Relaxed structures from a DFT study of these cases:
- bis(ethylcyclopentadienyl)ruthenium adsorbed on a full inhibitor layer of butylphosphonic acid (bound by BuPO3H2 → PC4H10O3* + ½ H2; 5.4 per nm²) on bare W(110)
- the reaction Ru(EtCp)2 → C14H17Ru* + H* (by C-H scission; Ru(EtCp)2 = bis(ethylcyclopentadienyl)ruthenium) at a full inhibitor layer of butylphosphonic acid (bound by BuPO3H2 → PC4H10O3* + ½ H2; 5.4 per nm²) on bare W(110)
- the reaction [C4H10O3P]H* + Ru(EtCp)2 → [C4H10O3P]Ru(EtCp)* + EtCpH (Ru(EtCp)2 = bis(ethylcyclopentadienyl)ruthenium) at a full inhibitor layer of butylphosphonic acid (bound by BuPO3H2 → PC4H10O3* + ½ H2; 5.4 per nm²) on bare W(110)
- the reaction Ru(EtCp)2 → Ru(EtCp)* + EtCp* (Ru(EtCp)2 = bis(ethylcyclopentadienyl)ruthenium) at a full inhibitor layer of butylphosphonic acid (bound by BuPO3H2 → PC4H10O3* + ½ H2; 5.4 per nm²) on bare W(110)
- bis(ethylcyclopentadienyl)ruthenium adsorbed on a full inhibitor layer of butylphosphonic acid (bound by BuPO3H2 → PC4H10O3* + ½ H2; 5.4 per nm²), less one molecule per cell, on bare W(110)
- the reaction Ru(EtCp)2 → C14H17Ru* + H* (by C-H scission; Ru(EtCp)2 = bis(ethylcyclopentadienyl)ruthenium) at a full inhibitor layer of butylphosphonic acid (bound by BuPO3H2 → PC4H10O3* + ½ H2; 5.4 per nm²), less one molecule per cell, on bare W(110)
- the reaction [C4H10O3P]H* + Ru(EtCp)2 → [C4H10O3P]Ru(EtCp)* + EtCpH (Ru(EtCp)2 = bis(ethylcyclopentadienyl)ruthenium) at a full inhibitor layer of butylphosphonic acid (bound by BuPO3H2 → PC4H10O3* + ½ H2; 5.4 per nm²), less one molecule per cell, on bare W(110)
- the reaction Ru(EtCp)2 → Ru(EtCp)* + EtCp* (Ru(EtCp)2 = bis(ethylcyclopentadienyl)ruthenium) at a full inhibitor layer of butylphosphonic acid (bound by BuPO3H2 → PC4H10O3* + ½ H2; 5.4 per nm²), less one molecule per cell, on bare W(110)

They can include metastable forms and reference structures, such as a clean host or a free molecule. Learned potentials proposed many of the starting structures, and made any amorphous part.

A slab (C46H98O24P8RuW84), relaxed in r2SCAN+rVV10 with the first 42 atoms held:
261
Lattice="12.9382 0 0 -5.9863 11.47 0 0 0 35" pbc="T T F"
W 3.862 0.273 6
W 11.586 0.819 6
W 6.373 1.365 6
W 1.159 1.912 6
W 8.883 2.458 6
W 3.669 3.004 6
W -1.545 3.55 6
W 6.179 4.096 6
W 0.965 4.643 6
W 8.69 5.189 6
W 3.476 5.735 6
W -1.738 6.281 6
W 5.986 6.827 6
W 0.772 7.374 6
W 8.497 7.92 6
W 3.283 8.466 6
W -1.931 9.012 6
W 5.793 9.558 6
W 0.579 10.104 6
W -4.635 10.651 6
W 3.09 11.197 6
W 0 0 8.235
W 7.724 0.546 8.235
W 2.51 1.092 8.235
W 10.235 1.639 8.235
W 5.021 2.185 8.235
W -0.193 2.731 8.235
W 7.531 3.277 8.235
W 2.317 3.823 8.235
W 10.042 4.37 8.235
W 4.828 4.916 8.235
W -0.386 5.462 8.235
W 7.338 6.008 8.235
W 2.124 6.554 8.235
W -3.09 7.101 8.235
W 4.635 7.647 8.235
W -0.579 8.193 8.235
W 7.145 8.739 8.235
W 1.931 9.285 8.235
W -3.283 9.832 8.235
W 4.441 10.378 8.235
W -0.772 10.924 8.235
W 8.486 7.907 10.447
W -1.928 9.016 10.44
W 3.86 0.28 10.464
W 11.591 0.833 10.477
W 6.379 1.369 10.48
W 1.152 1.907 10.474
W 8.903 2.471 10.473
W 3.669 3.009 10.475
W -1.552 3.525 10.463
W 6.185 4.105 10.473
W 0.967 4.641 10.471
W 8.691 5.18 10.48
W 3.48 5.742 10.471
W -1.727 6.273 10.454
W 5.977 6.821 10.474
W 0.787 7.396 10.465
W 3.278 8.46 10.47
W 5.779 9.556 10.479
W 0.575 10.101 10.46
W -4.648 10.654 10.455
W 3.09 11.201 10.485
W -0.394 5.447 12.548
W 7.699 0.551 12.613
W 2.34 3.829 12.628
W -3.054 7.133 12.611
W -3.309 9.816 12.568
W 4.44 10.36 12.618
W -0.798 10.924 12.646
W 0.008 0.004 12.673
W 2.529 1.058 12.672
W 10.242 1.645 12.724
W 5.017 2.197 12.665
W -0.183 2.715 12.703
W 7.554 3.281 12.679
W 10.057 4.375 12.707
W 4.852 4.928 12.704
W 7.386 5.995 12.701
W 2.08 6.574 12.662
W 4.606 7.626 12.692
W -0.575 8.19 12.668
W 7.118 8.713 12.654
W 1.941 9.328 12.7
O 10.043 1.388 14.833
O 7.483 3.195 14.779
O 9.957 4.737 14.844
O 5.017 5.016 14.802
O 7.697 5.992 14.786
O -3.049 7.26 14.773
O -0.444 8.13 14.785
O 7.096 8.759 14.764
O 1.867 9.259 14.832
O -3.319 9.779 14.817
O -1.041 10.905 14.825
O 6.938 11.319 14.842
O 2.703 0.811 14.851
O 5.043 2.291 14.855
O 0.041 2.685 14.854
O 2.429 3.632 14.926
O 1.664 6.726 14.88
O 4.546 7.49 14.89
H -3.091 8.804 15.021
H 3.168 3.002 15.094
H 6.287 0.154 15.249
P 9.151 6.001 15.263
P 0.997 8.101 15.295
H 4.57 9.019 15.285
P -2.489 11.065 15.288
O 7.035 0.811 15.37
P 6.455 2.298 15.428
O 4.901 9.969 15.356
P 6.494 9.981 15.424
H 0.915 5.609 15.479
P 1.032 3.42 15.698
P 4.714 6.197 15.701
H 12.288 0.932 15.904
H 10.085 3.762 15.887
H 2.639 6.188 15.925
O 0.556 4.844 16.071
P 10.299 1.624 16.286
O 3.4 5.922 16.526
O 11.748 1.177 16.71
O 10.127 3.111 16.7
H 6.682 5.616 16.793
H 6.417 7.32 16.89
H -1.691 8.969 16.899
H 1.275 1.518 17.024
C 5.923 6.357 17.026
H 8.246 0.781 17.142
H 5.966 3.806 17.127
C 9.153 6.016 17.061
C 0.919 8.07 17.095
C -2.461 10.97 17.073
C 1.415 2.58 17.229
C 6.433 2.819 17.153
H 7.657 9.035 17.22
C 7.014 9.917 17.161
H -5.271 10.781 17.306
H 3.584 11.129 17.305
H 4.388 0.094 17.373
C 9.29 0.706 17.437
H 2.482 2.739 17.427
H 7.485 2.975 17.418
H 8.584 5.135 17.374
H 8.567 6.888 17.364
H 0.607 7.055 17.362
H 0.096 8.726 17.369
H -1.832 5.172 17.46
H -1.88 6.918 17.546
H 3.055 8.021 17.459
H -3.341 11.465 17.483
H -3.265 9.047 17.647
C -2.293 9.548 17.605
H 2.294 9.575 17.736
C -2.444 6.014 17.789
C 2.165 8.499 17.87
H 4.667 1.914 17.978
H 6.117 0.927 18.148
H -0.463 3.176 18.128
H 5.255 9.086 18.129
C 5.739 1.956 18.196
C 5.987 9.886 18.287
H 5.433 10.823 18.29
C 0.578 3.031 18.428
C 5.4 6.179 18.449
H 4.725 5.317 18.49
H 4.786 7.039 18.737
H 0.95 4 18.772
C 9.5 1.176 18.88
H -0.703 10.087 18.944
H 9.164 2.215 18.974
C -1.657 9.545 18.99
H 10.569 1.188 19.126
H 0.211 1.07 19.18
H 7.055 5.06 19.234
H 1.141 6.209 19.176
C -2.69 5.916 19.295
H 2.885 6.169 19.331
H -1.412 8.519 19.277
H 7.248 6.78 19.39
C 2.056 8.173 19.362
H 9.623 5.033 19.482
C 6.509 5.978 19.473
H 7.714 0.211 19.592
C 0.632 2.009 19.556
C 5.929 2.504 19.605
H 5.509 3.512 19.642
H -3.288 6.777 19.623
H 7.207 8.739 19.632
C 6.688 9.703 19.63
C 1.987 6.682 19.672
H 7.475 10.459 19.718
H 1.68 1.8 19.813
H 7 2.615 19.803
H -0.8 4.996 19.775
H 1.177 8.68 19.78
H 3.188 10.756 19.834
H -2.864 11.177 19.76
C 8.766 0.299 19.886
H 2.921 8.603 19.878
C -2.553 10.169 20.045
C -1.425 5.815 20.127
H -0.827 6.727 20.067
H -3.456 9.572 20.19
H 4.202 1.599 20.555
H -1.165 2.688 20.559
H 5.671 0.631 20.678
C 5.285 1.655 20.689
H 1.875 6.507 20.745
C -0.125 2.455 20.8
H 4.929 9.102 20.753
C 5.764 9.804 20.832
C 5.972 5.91 20.897
H 5.342 10.809 20.911
H 5.172 5.17 20.982
H -2.057 10.239 21.013
H 0.321 3.356 21.23
H -1.651 5.636 21.181
H 5.553 6.873 21.202
C 8.864 0.825 21.311
H 8.407 1.814 21.4
H 9.906 0.923 21.624
H -0.122 1.684 21.573
H 6.753 5.644 21.612
H 8.006 7.795 21.588
H 5.474 2.072 21.681
H -2.257 8.028 21.713
H 1.565 0.029 21.785
H 6.301 9.59 21.76
H 8.363 0.161 22.019
C 8.607 7.722 22.482
C -2.912 7.846 22.55
H -0.042 7.931 22.521
C -4.217 11.366 22.836
H 3.997 0.097 22.952
H -0.435 9.437 23.352
C -0.111 8.405 23.503
C -2.93 11.39 23.453
Ru -3.823 9.423 23.748
H 6.685 11.053 23.719
C 8.125 7.48 23.804
C -2.5 7.683 23.91
H 0.891 8.415 23.935
C -5.185 11.126 23.859
H 7.093 7.338 24.087
C -1.089 7.663 24.408
H -0.765 6.618 24.506
C -3.686 7.458 24.682
C -3.088 11.162 24.858
C -4.491 10.999 25.101
H -1.059 8.084 25.417
H -1.074 10.808 25.408
H -3.719 7.291 25.749
C -1.99 11.183 25.874
H 4.202 0.756 26.148
H -4.949 10.808 26.059
H -2.538 9.351 26.885
C -2.297 10.385 27.135
H -3.149 10.805 27.672
H -1.445 10.388 27.816

A slab (C46H98O24P8RuW84), relaxed in r2SCAN+rVV10 with the first 42 atoms held:
261
Lattice="12.9382 0 0 -5.9863 11.47 0 0 0 35" pbc="T T F"
W 3.862 0.273 6
W 11.586 0.819 6
W 6.373 1.365 6
W 1.159 1.912 6
W 8.883 2.458 6
W 3.669 3.004 6
W -1.545 3.55 6
W 6.179 4.096 6
W 0.965 4.643 6
W 8.69 5.189 6
W 3.476 5.735 6
W -1.738 6.281 6
W 5.986 6.827 6
W 0.772 7.374 6
W 8.497 7.92 6
W 3.283 8.466 6
W -1.931 9.012 6
W 5.793 9.558 6
W 0.579 10.104 6
W -4.635 10.651 6
W 3.09 11.197 6
W 0 0 8.235
W 7.724 0.546 8.235
W 2.51 1.092 8.235
W 10.235 1.639 8.235
W 5.021 2.185 8.235
W -0.193 2.731 8.235
W 7.531 3.277 8.235
W 2.317 3.823 8.235
W 10.042 4.37 8.235
W 4.828 4.916 8.235
W -0.386 5.462 8.235
W 7.338 6.008 8.235
W 2.124 6.554 8.235
W -3.09 7.101 8.235
W 4.635 7.647 8.235
W -0.579 8.193 8.235
W 7.145 8.739 8.235
W 1.931 9.285 8.235
W -3.283 9.832 8.235
W 4.441 10.378 8.235
W -0.772 10.924 8.235
W 8.485 7.907 10.449
W -1.93 9.016 10.444
W 3.86 0.281 10.464
W 11.593 0.834 10.474
W 6.38 1.37 10.481
W 1.152 1.906 10.473
W 8.903 2.471 10.472
W 3.671 3.009 10.475
W -1.551 3.525 10.463
W 6.185 4.106 10.475
W 0.967 4.641 10.47
W 8.691 5.18 10.481
W 3.481 5.742 10.47
W -1.728 6.273 10.455
W 5.977 6.821 10.475
W 0.784 7.396 10.464
W 3.277 8.459 10.467
W 5.78 9.556 10.478
W 0.574 10.1 10.459
W -4.646 10.653 10.457
W 3.091 11.201 10.483
W -0.396 5.443 12.549
W 7.704 0.549 12.609
W 2.339 3.832 12.626
W -3.057 7.134 12.619
W -3.308 9.817 12.573
W 4.435 10.362 12.603
W -0.796 10.925 12.646
W 2.529 1.061 12.669
W 10.246 1.64 12.726
W 5.021 2.198 12.671
W -0.183 2.71 12.7
W 7.555 3.277 12.681
W 10.055 4.373 12.71
W 4.853 4.927 12.706
W 7.384 5.992 12.702
W 2.08 6.579 12.655
W 4.606 7.631 12.694
W -0.577 8.19 12.669
W 7.119 8.711 12.66
W 1.939 9.331 12.699
W -5.98 11.467 12.675
O 2.706 0.833 14.843
O 10.073 1.367 14.841
O 7.494 3.177 14.772
O 9.94 4.727 14.839
O 5.03 5.017 14.809
O 7.678 5.98 14.793
O -3.065 7.25 14.769
O -0.442 8.124 14.797
O 7.116 8.747 14.766
O 1.859 9.268 14.838
O -1.031 10.916 14.814
O 6.944 11.303 14.829
O 5.057 2.289 14.868
O 0.046 2.647 14.858
O 2.407 3.656 14.914
O 1.681 6.738 14.852
O 4.548 7.49 14.885
O -3.309 9.805 14.853
H -3.059 8.841 15.048
H 3.129 3.01 15.093
H 6.295 0.153 15.27
P 9.134 5.991 15.262
P 1.001 8.101 15.297
H 4.63 8.982 15.341
P -2.472 11.101 15.289
O 7.038 0.807 15.424
P 6.466 2.297 15.446
H 0.907 5.651 15.385
O 4.956 9.926 15.494
P 6.542 9.969 15.454
P 0.997 3.459 15.674
P 4.715 6.2 15.7
H 12.337 0.93 15.905
H 10.107 3.747 15.884
O 0.477 4.888 15.942
H 2.639 6.189 15.894
P 10.345 1.611 16.291
O 3.39 5.921 16.508
O 11.795 1.164 16.713
O 10.177 3.102 16.695
H 6.681 5.677 16.879
H 6.366 7.376 16.913
H -1.572 9.106 16.928
H 1.39 1.669 17.149
H 6.037 3.86 17.105
C 9.196 6.021 17.06
C 5.892 6.402 17.053
C 0.966 8.001 17.099
C -2.391 11.084 17.074
H 8.301 0.787 17.194
C 6.486 2.867 17.156
H -1.827 6.98 17.195
H 7.844 9.096 17.199
C 7.164 9.952 17.155
H -5.152 10.846 17.241
H 4.438 0.265 17.309
C 1.431 2.754 17.263
H -1.744 5.242 17.332
H 0.802 6.945 17.332
H 3.634 11.119 17.319
H 2.481 3.033 17.421
H 7.551 3.022 17.37
H 8.689 5.123 17.423
H 8.602 6.881 17.388
H 3.097 8.131 17.401
H 0.076 8.526 17.434
H 2.709 0.087 17.497
C 9.351 0.698 17.461
C -2.329 6.114 17.633
H 2.235 9.627 17.676
C -2.14 9.693 17.654
C 2.186 8.548 17.836
H -3.092 9.169 17.787
H 4.751 2.063 18.158
H 6.175 1.029 18.258
C 5.84 2.073 18.282
H -0.437 2.877 18.328
H 5.596 9.001 18.314
C 6.198 9.916 18.332
H 5.503 10.751 18.261
C 0.594 3.216 18.455
H 0.571 4.309 18.488
H 4.76 5.303 18.526
C 5.298 6.255 18.453
H 4.539 7.023 18.621
H -0.442 10.263 18.84
C 9.605 1.168 18.896
H 9.293 2.213 18.992
C -1.408 9.762 18.989
H 10.68 1.161 19.118
H 2.505 6.116 19.103
C -2.345 6.222 19.156
C 2.158 8.252 19.341
H -1.175 8.748 19.33
H 7.098 5.557 19.408
H -1.335 6.464 19.507
H 0.845 6.525 19.521
H -2.981 7.067 19.453
H 6.867 7.285 19.504
C 6.18 2.688 19.636
H 5.851 3.729 19.629
H 10.759 4.109 19.585
H 9.1 4.695 19.588
C 6.337 6.329 19.563
C 6.971 10.005 19.643
H -5.383 10.934 19.641
H 7.819 0.238 19.654
H 1.298 1.591 19.676
H 7.27 2.72 19.744
C 1.889 6.793 19.699
H 7.711 9.196 19.68
H 3.557 0.049 19.753
C 1.172 2.678 19.76
H 3.123 8.555 19.764
H 1.409 8.888 19.827
C 8.878 0.316 19.929
H 2.179 3.091 19.903
C 10.126 4.955 19.861
H 3.284 10.766 19.891
C -2.211 10.491 20.052
H -3.162 9.987 20.236
H 4.472 1.98 20.772
C 5.563 1.97 20.825
H 2.097 6.603 20.755
H 5.882 0.925 20.866
H -0.683 2.538 20.872
H 10.158 5.071 20.947
C 5.704 6.166 20.94
H 5.436 9.083 20.861
C 6.089 9.959 20.88
H 5.45 10.843 20.934
C 0.303 3.001 20.967
H 5.191 5.204 21.026
H -1.681 10.526 21.003
H 0.148 4.08 21.061
H 4.956 6.942 21.121
C 9.005 0.872 21.341
H 8.573 1.873 21.411
H -2.033 8.16 21.421
H 10.053 0.952 21.641
H 8.239 7.84 21.556
H 6.446 6.218 21.739
H 5.854 2.445 21.765
H 6.686 9.911 21.793
H 0.753 2.643 21.895
H 1.722 0.13 21.969
H 0.239 8.13 21.991
H 8.498 0.236 22.071
C -2.592 7.912 22.308
C -4.007 7.742 22.378
H 4.249 0.197 22.917
C 0.273 8.527 23.009
H -0.084 9.559 22.976
C -3.958 11.381 22.981
H 1.318 8.532 23.323
C -2.621 11.407 23.481
C -2.036 7.686 23.606
C 8.598 7.407 23.726
Ru -3.42 9.385 23.695
H -0.214 6.657 23.952
C -0.58 7.691 23.956
H 7.046 10.921 24.014
H 7.608 7.211 24.106
C -4.818 11.02 24.062
C -3.127 7.374 24.48
C -2.641 11.06 24.868
H -0.461 8.05 24.983
H -0.578 10.719 25.2
C -4.009 10.823 25.222
H -3.042 7.139 25.53
C -1.452 11.039 25.777
H 4.748 0.595 26.102
H -4.371 10.541 26.199
H -1.871 9.13 26.705
C -1.62 10.15 27.001
H -0.704 10.124 27.593
H -2.42 10.514 27.649

A slab (C32H80O24P8W84), relaxed in r2SCAN+rVV10 with the first 42 atoms held:
228
Lattice="12.9382 0 0 -5.9863 11.47 0 0 0 30" pbc="T T F"
W 3.862 0.273 6
W 11.586 0.819 6
W 6.373 1.365 6
W 1.159 1.912 6
W 8.883 2.458 6
W 3.669 3.004 6
W -1.545 3.55 6
W 6.179 4.096 6
W 0.965 4.643 6
W 8.69 5.189 6
W 3.476 5.735 6
W -1.738 6.281 6
W 5.986 6.827 6
W 0.772 7.374 6
W 8.497 7.92 6
W 3.283 8.466 6
W -1.931 9.012 6
W 5.793 9.558 6
W 0.579 10.104 6
W -4.635 10.651 6
W 3.09 11.197 6
W 0 0 8.235
W 7.724 0.546 8.235
W 2.51 1.092 8.235
W 10.235 1.639 8.235
W 5.021 2.185 8.235
W -0.193 2.731 8.235
W 7.531 3.277 8.235
W 2.317 3.823 8.235
W 10.042 4.37 8.235
W 4.828 4.916 8.235
W -0.386 5.462 8.235
W 7.338 6.008 8.235
W 2.124 6.554 8.235
W -3.09 7.101 8.235
W 4.635 7.647 8.235
W -0.579 8.193 8.235
W 7.145 8.739 8.235
W 1.931 9.285 8.235
W -3.283 9.832 8.235
W 4.441 10.378 8.235
W -0.772 10.924 8.235
W 8.485 7.907 10.45
W -1.93 9.017 10.445
W 3.86 0.28 10.466
W 11.593 0.834 10.474
W 6.379 1.369 10.481
W 1.153 1.906 10.474
W 8.904 2.472 10.471
W 3.67 3.008 10.475
W -1.551 3.525 10.462
W 6.185 4.106 10.474
W 0.966 4.641 10.47
W 8.691 5.18 10.481
W 3.481 5.742 10.47
W -1.728 6.273 10.455
W 5.978 6.822 10.475
W 0.784 7.396 10.464
W 3.277 8.459 10.466
W 5.78 9.557 10.478
W 0.573 10.1 10.459
W -4.646 10.653 10.458
W 3.09 11.201 10.482
W -0.395 5.443 12.549
W 7.703 0.55 12.605
W 2.339 3.832 12.626
W -3.056 7.133 12.618
W -3.308 9.817 12.577
W 4.435 10.362 12.602
W 2.529 1.059 12.673
W 10.245 1.642 12.723
W 5.018 2.197 12.672
W -0.184 2.709 12.699
W 7.555 3.277 12.679
W 10.056 4.372 12.709
W 4.853 4.928 12.703
W 7.384 5.993 12.702
W 2.079 6.579 12.655
W 4.605 7.632 12.692
W -0.576 8.189 12.669
W 7.118 8.712 12.66
W 1.939 9.332 12.696
W -0.796 10.926 12.65
W -5.981 11.468 12.676
O 10.066 1.361 14.835
O 7.492 3.18 14.77
O 9.941 4.726 14.837
O 5.035 5.019 14.804
O 7.682 5.983 14.793
O -3.062 7.25 14.77
O -0.441 8.126 14.794
O 7.112 8.75 14.766
O 1.862 9.275 14.832
O -1.034 10.913 14.825
O 6.939 11.306 14.83
O 2.706 0.822 14.86
O 5.05 2.298 14.863
O 0.044 2.647 14.855
O 2.409 3.653 14.91
O 1.683 6.745 14.859
O 4.543 7.489 14.882
O -3.309 9.797 14.859
H 3.13 3.006 15.092
H -3.062 8.831 15.051
H 6.278 0.163 15.279
P 9.138 5.992 15.262
P 1.002 8.11 15.294
H 4.62 8.986 15.336
P -2.473 11.09 15.31
O 7.022 0.816 15.436
P 6.459 2.307 15.446
H 0.915 5.659 15.382
O 4.947 9.93 15.481
P 6.534 9.971 15.451
P 0.997 3.462 15.667
P 4.717 6.199 15.696
H 12.325 0.938 15.908
H 10.09 3.743 15.879
O 0.478 4.891 15.931
H 2.643 6.187 15.903
P 10.329 1.607 16.287
O 3.396 5.913 16.509
O 11.782 1.173 16.714
O 10.148 3.097 16.691
H 6.688 5.683 16.866
H 6.373 7.381 16.892
C 5.899 6.409 17.041
H -1.624 9.06 16.965
H 6.023 3.879 17.098
C 9.201 6.018 17.06
C 0.959 8.035 17.095
C -2.394 11.055 17.103
H 8.286 0.762 17.164
H 1.371 1.674 17.153
C 6.466 2.883 17.151
H -1.821 6.973 17.226
H 7.81 9.084 17.207
C 7.146 9.951 17.155
H -5.154 10.834 17.239
H 4.457 0.205 17.34
C 1.425 2.759 17.258
H -1.738 5.232 17.295
H 0.74 6.991 17.343
H 3.632 11.114 17.321
H 2.478 3.027 17.415
H 7.528 3.027 17.384
H 8.686 5.123 17.42
H 8.616 6.882 17.393
H 3.095 8.09 17.389
H 0.094 8.611 17.416
H 2.723 0.09 17.525
C 9.333 0.69 17.45
C -2.322 6.091 17.632
H 2.283 9.612 17.672
C -2.19 9.656 17.685
C 2.2 8.535 17.829
H -3.155 9.152 17.794
H 4.707 2.063 18.089
H 6.135 1.04 18.229
H 5.484 10.777 18.238
C 5.791 2.081 18.252
H -0.435 2.896 18.333
H 5.567 9.026 18.321
C 6.173 9.938 18.328
C 0.595 3.244 18.444
H 0.565 4.337 18.449
C 5.318 6.272 18.446
H 4.777 5.324 18.533
H 4.565 7.045 18.617
C 9.553 1.177 18.884
H -0.535 10.241 18.923
H 9.222 2.217 18.963
C -1.471 9.678 19.033
H 10.625 1.19 19.125
H 2.534 6.102 19.084
C -2.323 6.136 19.16
C 2.169 8.234 19.331
H -1.181 8.658 19.303
H 7.116 5.563 19.394
H 6.92 7.298 19.446
H 10.735 4 19.457
H -1.305 6.345 19.507
C 6.373 6.354 19.54
H 0.869 6.496 19.493
H -2.941 6.977 19.502
H 7.767 0.242 19.628
C 6.075 2.677 19.625
H 5.721 3.711 19.635
H 9.095 4.624 19.553
C 6.938 10.051 19.641
H -5.395 10.965 19.615
H 1.294 1.654 19.715
C 1.909 6.771 19.68
H 7.655 9.225 19.713
C 1.185 2.745 19.758
H 7.159 2.729 19.771
C 10.135 4.842 19.805
H 3.132 8.54 19.758
H 1.414 8.863 19.817
C 8.821 0.328 19.914
H 2.2 3.149 19.866
H 3.234 10.78 19.891
H -2.644 11.284 19.915
C -2.306 10.274 20.157
H -3.193 9.664 20.342
H 4.344 1.893 20.669
H 2.109 6.578 20.736
H 5.774 0.87 20.787
C 5.433 1.907 20.768
H -0.653 2.687 20.903
H 10.207 4.887 20.894
C 5.762 6.245 20.931
H 5.401 9.182 20.897
C 6.041 10.067 20.867
H 5.391 10.943 20.859
C 0.344 3.13 20.965
H 0.217 4.214 21.022
H 5.283 5.273 21.076
H 4.992 7.005 21.079
H -1.74 10.331 21.088
C 8.929 0.899 21.322
H 8.484 1.896 21.378
H 9.973 0.995 21.63
H 5.673 2.355 21.734
H 6.511 6.368 21.715
H 6.622 10.09 21.791
H 0.802 2.796 21.898
H 8.423 0.266 22.054
